Relaxed point defects in YbAl3 (P63/mmc)

Each is one defect in a periodic cell, named by the atoms that it adds and removes. Nearby atoms may have rearranged, and its site needn't be the most stable one. Unless it was free, the lattice is the bulk crystal's, which may come from another functional.

One interstitial N atom (Al54NYb18), relaxed in r2SCAN with the lattice free:
73
Lattice="-8.2223 -4.7947 0 8.2222 -4.7948 0 0 0 17.6629" pbc="T T T"
Al -2.733 -4.799 0
Al 2.742 -4.81 0
Al -0.004 -0.005 0
Yb -5.48 -6.385 0.595
Yb 0.02 -6.391 0.663
Yb 5.465 -6.391 0.663
Al -1.39 -8.771 2.227
Al -2.751 -6.406 2.228
Al -6.823 -3.995 2.177
Al -4.137 -3.995 2.177
Al -1.347 -3.977 2.227
Al 1.348 -3.958 2.164
Al 4.137 -3.958 2.164
Al 0.013 -1.611 2.228
Al 2.742 -6.383 2.352
Al 0.013 -9.563 4.425
Yb -5.48 -6.36 4.425
Yb 0.118 -6.376 4.425
N 2.742 -6.362 4.425
Yb 5.367 -6.376 4.425
Al -2.75 -4.768 4.425
Al 2.742 -4.507 4.425
Al -5.48 -3.425 4.425
Al 0.023 -3.189 4.425
Al 5.461 -3.189 4.425
Al 2.742 -6.383 6.497
Al -1.39 -8.771 6.622
Al -2.751 -6.406 6.621
Al -1.347 -3.977 6.622
Al 0.013 -1.611 6.621
Al -6.823 -3.995 6.673
Al -4.137 -3.995 6.673
Al 1.348 -3.958 6.685
Al 4.137 -3.958 6.685
Yb 0.02 -6.391 8.186
Yb 5.465 -6.391 8.186
Yb -5.48 -6.385 8.254
Al -2.733 -4.799 8.849
Al 2.742 -4.81 8.849
Al -0.004 -0.005 8.849
Yb -2.733 -7.984 9.495
Yb -5.48 -3.196 9.5
Yb -0.005 -3.19 9.495
Al 0.002 -7.964 11.074
Al -4.128 -5.607 11.063
Al -1.345 -5.602 11.065
Al 1.35 -5.603 11.063
Al 4.134 -5.603 11.063
Al 6.829 -5.602 11.065
Al -2.739 -3.169 11.074
Al 2.742 -3.174 11.078
Al 1.391 -0.813 11.063
Yb -2.734 -7.985 13.256
Yb 2.742 -7.989 13.256
Al -5.48 -6.374 13.256
Al 0.013 -6.375 13.256
Al 5.472 -6.375 13.256
Al -2.744 -4.801 13.256
Al 2.742 -4.806 13.256
Yb -0.004 -3.19 13.256
Al 0.006 -0.007 13.256
Al 0.002 -7.964 15.438
Al -4.128 -5.607 15.449
Al -1.345 -5.602 15.447
Al 1.35 -5.603 15.449
Al 4.134 -5.603 15.449
Al 6.829 -5.602 15.447
Al -2.739 -3.169 15.438
Al 2.742 -3.174 15.434
Al 1.391 -0.813 15.449
Yb -2.733 -7.984 17.017
Yb -5.48 -3.196 17.012
Yb -0.005 -3.19 17.017
